Relaxed structures from a DFT study of these cases:
- a 2-atom Ag cluster on bare α-Al2O3(0001)
- a single Ag adatom on bare α-Al2O3(0001)
- a 3-atom Ag cluster on bare α-Al2O3(0001)
- a 4-atom Ag cluster on bare α-Al2O3(0001)
- a 5-atom Ag cluster on bare α-Al2O3(0001)
- a 6-atom Ag cluster on bare α-Al2O3(0001)

They can include metastable forms and reference structures, such as a clean host or a free molecule. Learned potentials proposed many of the starting structures, and made any amorphous part.

A clean slab (56 Al and 84 O atoms), relaxed in r2SCAN+rVV10 with the first 35 atoms held:
140
Lattice="12.5758 0 0 -6.2879 10.891 0 0 0 25.3" pbc="T T F"
Al 0.001 0 2
Al 8.085 1.556 2
Al 3.594 3.112 2
Al -0.897 4.668 2
Al 7.187 6.224 2
Al 2.696 7.78 2
Al -1.796 9.335 2
O 11.002 0.59 2.137
O 1.299 1.069 2.137
O 3.871 1.453 2.137
O 6.511 2.146 2.137
O 9.383 2.625 2.137
O -0.621 3.009 2.137
O 2.019 3.702 2.137
O 4.892 4.181 2.137
O 7.464 4.565 2.137
O -2.472 5.258 2.137
O 0.401 5.737 2.137
O 2.972 6.121 2.137
O 5.612 6.814 2.137
O -4.091 7.293 2.137
O -1.519 7.677 2.137
O 1.121 8.369 2.137
O 3.994 8.848 2.137
O 6.565 9.233 2.137
O -3.37 9.925 2.137
O -0.498 10.404 2.137
O 2.074 10.789 2.137
Al 5.391 1.038 3.002
Al 0.899 2.593 3.002
Al 8.984 4.149 3.002
Al 4.492 5.705 3.002
Al 0.001 7.261 3.002
Al -4.491 8.817 3.002
Al 3.594 10.373 3.002
Al 2.696 0.519 3.284
Al 10.78 2.075 3.284
Al 6.289 3.631 3.284
Al 1.797 5.186 3.284
Al -2.694 6.742 3.284
Al 5.391 8.298 3.284
Al 0.899 9.854 3.284
O 4.277 0.062 4.281
O 6.792 0.561 4.281
O 9.594 0.934 4.281
O -0.214 1.618 4.281
O 2.301 2.117 4.281
O 5.103 2.49 4.281
O 7.87 3.174 4.281
O 10.385 3.673 4.281
O 0.611 4.045 4.281
O 3.379 4.73 4.281
O 5.894 5.229 4.281
O 8.696 5.601 4.281
O -1.113 6.286 4.281
O 1.402 6.784 4.281
O 4.204 7.157 4.281
O 6.972 7.841 4.281
O -3.089 8.34 4.281
O -0.287 8.713 4.281
O 2.48 9.397 4.281
O 4.995 9.896 4.281
O -4.779 10.269 4.281
Al 0.001 0 5.176
Al 8.085 1.556 5.176
Al 3.594 3.112 5.176
Al -0.897 4.668 5.176
Al 7.187 6.224 5.176
Al 2.696 7.78 5.176
Al -1.796 9.335 5.176
Al 5.391 1.038 5.583
Al 0.899 2.593 5.583
Al 8.984 4.149 5.583
Al 4.492 5.705 5.583
Al 0.001 7.261 5.583
Al -4.491 8.817 5.583
Al 3.594 10.373 5.583
O 8.373 0.104 6.478
O 11.175 0.477 6.478
O 1.114 0.976 6.478
O 3.882 1.66 6.478
O 6.684 2.033 6.478
O 9.199 2.531 6.478
O -0.61 3.216 6.478
O 2.193 3.589 6.478
O 4.708 4.087 6.478
O 7.475 4.772 6.478
O -2.299 5.145 6.478
O 0.216 5.643 6.478
O 2.983 6.328 6.478
O 5.786 6.701 6.478
O 8.301 7.199 6.478
O -1.508 7.883 6.478
O 1.294 8.257 6.478
O 3.809 8.755 6.478
O 6.577 9.439 6.478
O -3.197 9.812 6.478
O -0.682 10.311 6.478
Al 2.696 0.519 7.475
Al 10.78 2.075 7.475
Al 6.289 3.631 7.475
Al 1.797 5.186 7.475
Al -2.694 6.742 7.475
Al 5.391 8.298 7.475
Al 0.899 9.854 7.475
Al 0.001 0 7.757
Al 8.085 1.556 7.757
Al 3.594 3.112 7.757
Al -0.897 4.668 7.757
Al 7.187 6.224 7.757
Al 2.696 7.78 7.757
Al -1.796 9.335 7.757
O 6.965 0.448 8.622
O 9.605 1.14 8.622
O -0.399 1.524 8.622
O 2.474 2.004 8.622
O 5.114 2.696 8.622
O 7.686 3.08 8.622
O -2.018 3.56 8.622
O 0.622 4.252 8.622
O 3.194 4.636 8.622
O 6.067 5.115 8.622
O 8.707 5.808 8.622
O -1.297 6.192 8.622
O 1.576 6.671 8.622
O 4.216 7.364 8.622
O 6.787 7.748 8.622
O -2.916 8.227 8.622
O -0.276 8.92 8.622
O 2.296 9.304 8.622
O 5.169 9.783 8.622
O -4.767 10.475 8.622
O -2.195 10.86 8.622
Al 5.391 1.038 8.762
Al 0.899 2.593 8.762
Al 8.984 4.149 8.762
Al 4.492 5.705 8.762
Al 0.001 7.261 8.762
Al -4.491 8.817 8.762
Al 3.594 10.373 8.762

A slab (1 Ag, 56 Al and 84 O atoms, net moment 1 μB), relaxed in r2SCAN+rVV10 with the first 35 atoms held:
141
Lattice="12.5758 0 0 -6.2879 10.891 0 0 0 25.3" pbc="T T F"
Al 0.001 0 2
Al 8.085 1.556 2
Al 3.594 3.112 2
Al -0.897 4.668 2
Al 7.187 6.224 2
Al 2.696 7.78 2
Al -1.796 9.336 2
O 11.002 0.59 2.137
O 1.299 1.069 2.137
O 3.871 1.453 2.137
O 6.511 2.146 2.137
O 9.383 2.625 2.137
O -0.621 3.009 2.137
O 2.019 3.702 2.137
O 4.892 4.181 2.137
O 7.464 4.565 2.137
O -2.472 5.258 2.137
O 0.401 5.737 2.137
O 2.972 6.121 2.137
O 5.612 6.814 2.137
O -4.091 7.293 2.137
O -1.519 7.677 2.137
O 1.121 8.369 2.137
O 3.994 8.848 2.137
O 6.565 9.233 2.137
O -3.37 9.925 2.137
O -0.498 10.404 2.137
O 2.074 10.789 2.137
Al 5.39 1.038 3.002
Al 0.899 2.593 3.002
Al 8.984 4.149 3.002
Al 4.492 5.705 3.002
Al 0.001 7.261 3.002
Al -4.49 8.817 3.002
Al 3.594 10.373 3.002
Al 2.696 0.52 3.283
Al 10.779 2.075 3.283
Al 6.29 3.63 3.283
Al 1.798 5.186 3.282
Al -2.695 6.741 3.282
Al 5.39 8.298 3.282
Al 0.9 9.855 3.283
O 4.275 0.063 4.283
O 6.791 0.561 4.282
O 9.594 0.927 4.277
O -0.213 1.619 4.28
O 2.3 2.119 4.281
O 5.101 2.489 4.282
O 7.869 3.173 4.278
O 10.384 3.671 4.277
O 0.611 4.05 4.284
O 3.378 4.729 4.281
O 5.888 5.229 4.275
O 8.697 5.603 4.278
O -1.107 6.289 4.279
O 1.402 6.785 4.284
O 4.204 7.157 4.279
O 6.973 7.841 4.279
O -3.085 8.342 4.285
O -0.287 8.713 4.285
O 2.479 9.393 4.283
O 4.997 9.895 4.282
O -4.778 10.268 4.283
Al -0.001 0.002 5.177
Al 8.089 1.557 5.177
Al 3.594 3.113 5.179
Al -0.904 4.667 5.171
Al 7.184 6.217 5.167
Al 2.7 7.777 5.179
Al -1.793 9.342 5.179
Al 5.393 1.042 5.585
Al 0.898 2.595 5.584
Al 8.98 4.145 5.605
Al 4.493 5.702 5.583
Al 0.005 7.261 5.57
Al -4.493 8.818 5.575
Al 3.592 10.373 5.583
O 8.373 0.101 6.478
O 11.176 0.476 6.477
O 1.114 0.976 6.477
O 3.881 1.659 6.481
O 6.685 2.035 6.482
O 9.197 2.513 6.458
O -0.611 3.22 6.473
O 2.192 3.59 6.48
O 4.708 4.086 6.481
O 7.458 4.78 6.455
O -2.28 5.156 6.451
O 0.212 5.663 6.504
O 2.985 6.327 6.476
O 5.784 6.702 6.473
O 8.301 7.202 6.469
O -1.498 7.874 6.492
O 1.286 8.251 6.49
O 3.809 8.752 6.478
O 6.58 9.437 6.481
O -3.199 9.801 6.491
O -0.687 10.31 6.479
Al -2.705 6.727 7.43
Al 2.694 0.524 7.479
Al 10.766 2.081 7.472
Al 6.306 3.633 7.483
Al 1.802 5.182 7.481
Al 5.393 8.294 7.475
Al 0.903 9.864 7.479
Al 7.183 6.208 7.74
Al -0.003 0.006 7.757
Al 8.093 1.574 7.761
Al 3.6 3.112 7.759
Al -0.917 4.652 7.751
Al 2.706 7.778 7.76
Al -1.797 9.335 7.766
O 6.97 0.454 8.622
O 9.606 1.139 8.626
O -0.403 1.53 8.619
O 2.472 2.007 8.623
O 5.119 2.697 8.625
O 7.704 3.095 8.624
O -2.049 3.561 8.593
O 0.61 4.253 8.622
O 3.196 4.633 8.627
O 6.071 5.115 8.627
O 8.718 5.768 8.561
O -1.306 6.19 8.649
O 1.591 6.665 8.624
Al 0.017 7.261 8.647
O 4.223 7.36 8.623
O 6.795 7.734 8.615
O -2.917 8.205 8.633
O -0.276 8.923 8.622
O 2.299 9.302 8.622
O 5.171 9.78 8.621
O -4.768 10.479 8.621
O -2.195 10.86 8.628
Al -4.494 8.818 8.722
Al 5.394 1.038 8.767
Al 0.896 2.596 8.77
Al 4.495 5.701 8.772
Al 3.596 10.372 8.767
Al 8.984 4.133 9.065
Ag -2.648 5.922 10.738

A slab (1 Ag, 56 Al and 84 O atoms, net moment 1 μB), relaxed in r2SCAN+rVV10 with the first 35 atoms held:
141
Lattice="12.5758 0 0 -6.2879 10.891 0 0 0 25.3" pbc="T T F"
Al 0.001 0 2
Al 8.085 1.556 2
Al 3.594 3.112 2
Al -0.897 4.668 2
Al 7.187 6.224 2
Al 2.696 7.78 2
Al -1.796 9.336 2
O 11.002 0.59 2.137
O 1.299 1.069 2.137
O 3.871 1.453 2.137
O 6.511 2.146 2.137
O 9.383 2.625 2.137
O -0.621 3.009 2.137
O 2.019 3.702 2.137
O 4.892 4.181 2.137
O 7.464 4.565 2.137
O -2.472 5.258 2.137
O 0.401 5.737 2.137
O 2.972 6.121 2.137
O 5.612 6.814 2.137
O -4.091 7.293 2.137
O -1.519 7.677 2.137
O 1.121 8.369 2.137
O 3.994 8.848 2.137
O 6.565 9.233 2.137
O -3.37 9.925 2.137
O -0.498 10.404 2.137
O 2.074 10.789 2.137
Al 5.39 1.038 3.002
Al 0.899 2.593 3.002
Al 8.984 4.149 3.002
Al 4.492 5.705 3.002
Al 0.001 7.261 3.002
Al -4.49 8.817 3.002
Al 3.594 10.373 3.002
Al 2.695 0.52 3.283
Al 10.781 2.076 3.284
Al 6.289 3.631 3.283
Al 1.796 5.186 3.285
Al -2.693 6.741 3.285
Al 5.39 8.298 3.284
Al 0.9 9.853 3.284
O 4.277 0.058 4.285
O 6.791 0.56 4.284
O 9.595 0.932 4.281
O -0.216 1.619 4.278
O 2.301 2.115 4.277
O 5.102 2.489 4.279
O 7.868 3.174 4.283
O 10.38 3.675 4.277
O 0.611 4.047 4.279
O 3.381 4.734 4.275
O 5.893 5.229 4.28
O 8.693 5.604 4.283
O -1.113 6.287 4.284
O 1.402 6.785 4.283
O 4.204 7.158 4.282
O 6.972 7.841 4.284
O -3.089 8.34 4.285
O -0.286 8.715 4.284
O 2.482 9.397 4.282
O 5 9.894 4.285
O -4.778 10.262 4.279
Al 0.004 0.007 5.171
Al 8.088 1.557 5.177
Al 3.589 3.118 5.165
Al -0.899 4.664 5.177
Al 7.182 6.221 5.178
Al 2.696 7.779 5.178
Al -1.792 9.331 5.179
Al 5.394 1.04 5.576
Al 0.896 2.599 5.607
Al 8.984 4.151 5.585
Al 4.489 5.706 5.585
Al 0.003 7.256 5.587
Al -4.493 8.812 5.572
Al 3.596 10.373 5.585
O 1.114 0.953 6.45
O 8.373 0.104 6.477
O 11.18 0.476 6.474
O 3.884 1.657 6.468
O 6.68 2.031 6.482
O 9.198 2.531 6.478
O -0.625 3.227 6.459
O 2.208 3.599 6.455
O 4.709 4.087 6.473
O 7.473 4.774 6.478
O -2.302 5.147 6.479
O 0.217 5.641 6.484
O 2.982 6.328 6.482
O 5.784 6.7 6.477
O 8.3 7.208 6.49
O -1.507 7.888 6.48
O 1.293 8.258 6.482
O 3.811 8.755 6.48
O 6.595 9.433 6.503
O -3.208 9.81 6.491
O -0.69 10.318 6.493
Al 2.687 0.536 7.423
Al 10.794 2.084 7.475
Al 6.284 3.63 7.475
Al 1.79 5.17 7.484
Al -2.688 6.733 7.479
Al 5.385 8.297 7.481
Al 0.904 9.853 7.48
Al 3.583 3.124 7.739
Al -0.004 0.025 7.753
Al 8.093 1.557 7.758
Al -0.886 4.652 7.762
Al 7.181 6.216 7.76
Al 2.692 7.774 7.76
Al -1.795 9.337 7.767
O 6.97 0.447 8.622
O 9.612 1.141 8.621
O -0.381 1.551 8.594
O 2.433 2.014 8.557
O 5.098 2.696 8.615
O 7.683 3.08 8.622
O -2.019 3.56 8.627
O 0.626 4.227 8.626
O 3.192 4.633 8.628
O 6.06 5.111 8.624
O 8.704 5.806 8.623
O -1.294 6.185 8.622
O 1.573 6.666 8.627
O 4.212 7.364 8.628
O 6.773 7.737 8.626
O -2.914 8.227 8.623
O -0.276 8.919 8.629
O 2.3 9.303 8.624
O 5.176 9.793 8.623
O -4.764 10.485 8.648
O -2.214 10.873 8.636
Al 5.394 1.04 8.725
Al -4.499 8.803 8.658
Al 8.982 4.148 8.768
Al 4.487 5.705 8.774
Al 0 7.258 8.769
Al 3.598 10.373 8.773
Al 0.885 2.6 9.072
Ag 2.03 0.902 10.718

A clean slab (56 Al and 84 O atoms), relaxed in PBEsol with the first 35 atoms held:
140
Lattice="12.5758 0 0 -6.2879 10.891 0 0 0 25.3" pbc="T T F"
Al 0.001 0 2
Al 8.085 1.556 2
Al 3.594 3.112 2
Al -0.897 4.668 2
Al 7.187 6.224 2
Al 2.696 7.78 2
Al -1.796 9.335 2
O 11.002 0.59 2.137
O 1.299 1.069 2.137
O 3.871 1.453 2.137
O 6.511 2.146 2.137
O 9.383 2.625 2.137
O -0.621 3.009 2.137
O 2.019 3.702 2.137
O 4.892 4.181 2.137
O 7.464 4.565 2.137
O -2.472 5.258 2.137
O 0.401 5.737 2.137
O 2.972 6.121 2.137
O 5.612 6.814 2.137
O -4.091 7.293 2.137
O -1.519 7.677 2.137
O 1.121 8.369 2.137
O 3.994 8.848 2.137
O 6.565 9.233 2.137
O -3.37 9.925 2.137
O -0.498 10.404 2.137
O 2.074 10.789 2.137
Al 5.391 1.038 3.002
Al 0.899 2.593 3.002
Al 8.984 4.149 3.002
Al 4.492 5.705 3.002
Al 0.001 7.261 3.002
Al -4.491 8.817 3.002
Al 3.594 10.373 3.002
Al 2.696 0.519 3.295
Al 10.78 2.075 3.295
Al 6.289 3.631 3.295
Al 1.797 5.186 3.295
Al -2.694 6.742 3.295
Al 5.391 8.298 3.295
Al 0.899 9.854 3.295
O 4.276 0.064 4.291
O 6.791 0.559 4.291
O 9.596 0.934 4.291
O -0.216 1.619 4.291
O 2.3 2.115 4.291
O 5.104 2.49 4.291
O 7.869 3.175 4.291
O 10.384 3.671 4.291
O 0.613 4.046 4.291
O 3.377 4.731 4.291
O 5.893 5.227 4.291
O 8.697 5.602 4.291
O -1.114 6.287 4.291
O 1.402 6.783 4.291
O 4.206 7.158 4.291
O 6.971 7.843 4.291
O -3.09 8.338 4.291
O -0.285 8.713 4.291
O 2.479 9.399 4.291
O 4.995 9.894 4.291
O -4.777 10.269 4.291
Al 0.001 0 5.19
Al 8.085 1.556 5.19
Al 3.594 3.112 5.19
Al -0.897 4.668 5.19
Al 7.187 6.224 5.19
Al 2.696 7.78 5.19
Al -1.796 9.335 5.19
Al 5.391 1.038 5.596
Al 0.899 2.593 5.596
Al 8.984 4.149 5.596
Al 4.492 5.705 5.596
Al 0.001 7.261 5.596
Al -4.491 8.817 5.596
Al 3.594 10.373 5.596
O 8.374 0.103 6.498
O 11.174 0.477 6.498
O 1.115 0.977 6.498
O 3.883 1.659 6.498
O 6.683 2.033 6.498
O 9.199 2.533 6.498
O -0.609 3.215 6.498
O 2.191 3.588 6.498
O 4.708 4.089 6.498
O 7.476 4.771 6.498
O -2.3 5.144 6.498
O 0.216 5.645 6.498
O 2.985 6.327 6.498
O 5.784 6.7 6.498
O 8.301 7.2 6.498
O -1.507 7.883 6.498
O 1.293 8.256 6.498
O 3.81 8.756 6.498
O 6.578 9.438 6.498
O -3.199 9.812 6.498
O -0.682 10.312 6.498
Al 2.696 0.519 7.503
Al 10.78 2.075 7.503
Al 6.289 3.631 7.503
Al 1.797 5.186 7.503
Al -2.694 6.742 7.503
Al 5.391 8.298 7.503
Al 0.899 9.854 7.503
Al 0.001 0 7.784
Al 8.085 1.556 7.784
Al 3.594 3.112 7.784
Al -0.897 4.668 7.784
Al 7.187 6.224 7.784
Al 2.696 7.78 7.784
Al -1.796 9.335 7.784
O 6.973 0.442 8.657
O 9.606 1.15 8.657
O -0.408 1.521 8.657
O 2.482 1.998 8.657
O 5.115 2.706 8.657
O 7.677 3.076 8.657
O -2.01 3.554 8.657
O 0.624 4.262 8.657
O 3.185 4.632 8.657
O 6.075 5.11 8.657
O 8.708 5.817 8.657
O -1.306 6.188 8.657
O 1.583 6.665 8.657
O 4.217 7.373 8.657
O 6.778 7.744 8.657
O -2.908 8.221 8.657
O -0.275 8.929 8.657
O 2.287 9.3 8.657
O 5.176 9.777 8.657
O -4.766 10.485 8.657
O -2.204 10.856 8.657
Al 5.391 1.038 8.754
Al 0.899 2.593 8.754
Al 8.984 4.149 8.754
Al 4.492 5.705 8.754
Al 0.001 7.261 8.754
Al -4.491 8.817 8.754
Al 3.594 10.373 8.754

A slab (1 Ag, 56 Al and 84 O atoms, net moment 1 μB), relaxed in PBEsol with the first 35 atoms held:
141
Lattice="12.5758 0 0 -6.2879 10.891 0 0 0 25.3" pbc="T T F"
Al 0.001 0 2
Al 8.085 1.556 2
Al 3.594 3.112 2
Al -0.897 4.668 2
Al 7.187 6.224 2
Al 2.696 7.78 2
Al -1.796 9.336 2
O 11.002 0.59 2.137
O 1.299 1.069 2.137
O 3.871 1.453 2.137
O 6.511 2.146 2.137
O 9.383 2.625 2.137
O -0.621 3.009 2.137
O 2.019 3.702 2.137
O 4.892 4.181 2.137
O 7.464 4.565 2.137
O -2.472 5.258 2.137
O 0.401 5.737 2.137
O 2.972 6.121 2.137
O 5.612 6.814 2.137
O -4.091 7.293 2.137
O -1.519 7.677 2.137
O 1.121 8.369 2.137
O 3.994 8.848 2.137
O 6.565 9.233 2.137
O -3.37 9.925 2.137
O -0.498 10.404 2.137
O 2.074 10.789 2.137
Al 5.39 1.038 3.002
Al 0.899 2.593 3.002
Al 8.984 4.149 3.002
Al 4.492 5.705 3.002
Al 0.001 7.261 3.002
Al -4.49 8.817 3.002
Al 3.594 10.373 3.002
Al 2.695 0.521 3.294
Al 10.781 2.076 3.296
Al 6.289 3.631 3.294
Al 1.796 5.186 3.296
Al -2.693 6.74 3.296
Al 5.389 8.298 3.295
Al 0.9 9.853 3.295
O 4.274 0.059 4.296
O 6.79 0.558 4.293
O 9.597 0.933 4.291
O -0.217 1.621 4.287
O 2.301 2.113 4.287
O 5.103 2.489 4.288
O 7.866 3.175 4.293
O 10.378 3.674 4.286
O 0.613 4.048 4.288
O 3.38 4.736 4.284
O 5.893 5.227 4.289
O 8.694 5.606 4.294
O -1.114 6.287 4.293
O 1.402 6.783 4.293
O 4.207 7.16 4.292
O 6.971 7.842 4.294
O -3.088 8.338 4.294
O -0.283 8.715 4.293
O 2.481 9.399 4.292
O 5.001 9.892 4.296
O -4.776 10.262 4.288
Al 0.006 0.008 5.185
Al 8.088 1.556 5.19
Al 3.588 3.119 5.179
Al -0.9 4.663 5.19
Al 7.181 6.221 5.193
Al 2.697 7.779 5.192
Al -1.791 9.33 5.193
Al 5.391 1.04 5.589
Al 0.897 2.599 5.623
Al 8.984 4.151 5.598
Al 4.489 5.707 5.598
Al 0.004 7.255 5.6
Al -4.492 8.812 5.58
Al 3.597 10.373 5.598
O 8.375 0.103 6.496
O 11.179 0.477 6.493
O 1.115 0.953 6.469
O 3.885 1.657 6.49
O 6.678 2.03 6.501
O 9.197 2.533 6.497
O -0.626 3.227 6.475
O 2.209 3.6 6.474
O 4.711 4.09 6.493
O 7.474 4.773 6.498
O -2.304 5.147 6.499
O 0.218 5.641 6.504
O 2.984 6.327 6.502
O 5.782 6.699 6.498
O 8.3 7.213 6.512
O -1.505 7.886 6.498
O 1.292 8.257 6.5
O 3.812 8.757 6.5
O 6.603 9.429 6.531
O -3.215 9.806 6.515
O -0.691 10.319 6.51
Al 2.686 0.538 7.463
Al 10.792 2.086 7.498
Al 6.284 3.631 7.503
Al 1.791 5.168 7.512
Al -2.686 6.733 7.508
Al 5.384 8.297 7.513
Al 0.904 9.852 7.507
Al -0.003 0.029 7.781
Al 8.092 1.557 7.784
Al 3.583 3.126 7.766
Al -0.885 4.651 7.788
Al 7.18 6.216 7.79
Al 2.692 7.773 7.786
Al -1.795 9.336 7.795
O -0.39 1.552 8.626
O 2.439 2.013 8.597
O 5.099 2.707 8.649
Al -4.498 8.806 8.601
O 6.976 0.441 8.655
Al 5.393 1.041 8.704
O 9.614 1.151 8.653
O 7.673 3.076 8.655
O -2.012 3.554 8.662
O 0.627 4.235 8.661
O 3.183 4.63 8.664
O 6.068 5.105 8.66
O 8.705 5.816 8.657
O -1.302 6.179 8.657
O 1.581 6.659 8.661
O 4.212 7.375 8.665
O 6.766 7.736 8.659
O -2.907 8.22 8.655
O -0.274 8.929 8.663
O 2.29 9.299 8.658
O 5.183 9.789 8.656
O -4.764 10.495 8.687
O -2.222 10.869 8.662
Al 8.982 4.149 8.756
Al 4.488 5.707 8.763
Al 0 7.257 8.756
Al 3.597 10.374 8.757
Al 0.884 2.601 9.107
Ag 1.881 0.915 10.787

A clean slab (56 Al and 84 O atoms), relaxed in rev-vdW-DF2 with the first 35 atoms held:
140
Lattice="12.5758 0 0 -6.2879 10.891 0 0 0 25.3" pbc="T T F"
Al 0.001 0 2
Al 8.085 1.556 2
Al 3.594 3.112 2
Al -0.897 4.668 2
Al 7.187 6.224 2
Al 2.696 7.78 2
Al -1.796 9.335 2
O 11.002 0.59 2.137
O 1.299 1.069 2.137
O 3.871 1.453 2.137
O 6.511 2.146 2.137
O 9.383 2.625 2.137
O -0.621 3.009 2.137
O 2.019 3.702 2.137
O 4.892 4.181 2.137
O 7.464 4.565 2.137
O -2.472 5.258 2.137
O 0.401 5.737 2.137
O 2.972 6.121 2.137
O 5.612 6.814 2.137
O -4.091 7.293 2.137
O -1.519 7.677 2.137
O 1.121 8.369 2.137
O 3.994 8.848 2.137
O 6.565 9.233 2.137
O -3.37 9.925 2.137
O -0.498 10.404 2.137
O 2.074 10.789 2.137
Al 5.391 1.038 3.002
Al 0.899 2.593 3.002
Al 8.984 4.149 3.002
Al 4.492 5.705 3.002
Al 0.001 7.261 3.002
Al -4.491 8.817 3.002
Al 3.594 10.373 3.002
Al 2.696 0.519 3.303
Al 10.78 2.075 3.303
Al 6.289 3.631 3.303
Al 1.797 5.186 3.303
Al -2.694 6.742 3.303
Al 5.391 8.298 3.303
Al 0.899 9.854 3.303
O 4.275 0.063 4.301
O 6.792 0.559 4.301
O 9.596 0.935 4.301
O -0.216 1.619 4.301
O 2.301 2.115 4.301
O 5.104 2.491 4.301
O 7.868 3.175 4.301
O 10.385 3.67 4.301
O 0.613 4.047 4.301
O 3.377 4.731 4.301
O 5.894 5.226 4.301
O 8.697 5.603 4.301
O -1.115 6.287 4.301
O 1.403 6.782 4.301
O 4.206 7.158 4.301
O 6.97 7.842 4.301
O -3.089 8.338 4.301
O -0.285 8.714 4.301
O 2.479 9.398 4.301
O 4.995 9.894 4.301
O -4.777 10.27 4.301
Al 0.001 0 5.2
Al 8.085 1.556 5.2
Al 3.594 3.112 5.2
Al -0.897 4.668 5.2
Al 7.187 6.224 5.2
Al 2.696 7.78 5.2
Al -1.796 9.335 5.2
Al 5.391 1.038 5.616
Al 0.899 2.593 5.616
Al 8.984 4.149 5.616
Al 4.492 5.705 5.616
Al 0.001 7.261 5.616
Al -4.491 8.817 5.616
Al 3.594 10.373 5.616
O 8.37 0.103 6.516
O 11.176 0.48 6.516
O 1.117 0.974 6.516
O 3.879 1.659 6.516
O 6.684 2.036 6.516
O 9.201 2.53 6.516
O -0.612 3.215 6.516
O 2.193 3.592 6.516
O 4.71 4.085 6.516
O 7.472 4.77 6.516
O -2.299 5.148 6.516
O 0.219 5.641 6.516
O 2.981 6.326 6.516
O 5.786 6.704 6.516
O 8.303 7.197 6.516
O -1.511 7.882 6.516
O 1.295 8.259 6.516
O 3.812 8.753 6.516
O 6.574 9.438 6.516
O -3.197 9.815 6.516
O -0.68 10.309 6.516
Al 2.696 0.519 7.518
Al 10.78 2.075 7.518
Al 6.289 3.631 7.518
Al 1.797 5.186 7.518
Al -2.694 6.742 7.518
Al 5.391 8.298 7.518
Al 0.899 9.854 7.518
Al 0.001 0 7.803
Al 8.085 1.556 7.803
Al 3.594 3.112 7.803
Al -0.897 4.668 7.803
Al 7.187 6.224 7.803
Al 2.696 7.78 7.803
Al -1.796 9.335 7.803
O 6.97 0.445 8.686
O 9.605 1.146 8.686
O -0.404 1.522 8.686
O 2.479 2.001 8.686
O 5.114 2.702 8.686
O 7.681 3.078 8.686
O -2.013 3.557 8.686
O 0.622 4.257 8.686
O 3.19 4.633 8.686
O 6.072 5.113 8.686
O 8.707 5.813 8.686
O -1.302 6.189 8.686
O 1.58 6.669 8.686
O 4.215 7.369 8.686
O 6.783 7.745 8.686
O -2.911 8.225 8.686
O -0.276 8.925 8.686
O 2.291 9.301 8.686
O 5.173 9.78 8.686
O -4.767 10.481 8.686
O -2.2 10.857 8.686
Al 5.391 1.038 8.847
Al 0.899 2.593 8.847
Al 8.984 4.149 8.847
Al 4.492 5.705 8.847
Al 0.001 7.261 8.847
Al -4.491 8.817 8.847
Al 3.594 10.373 8.847
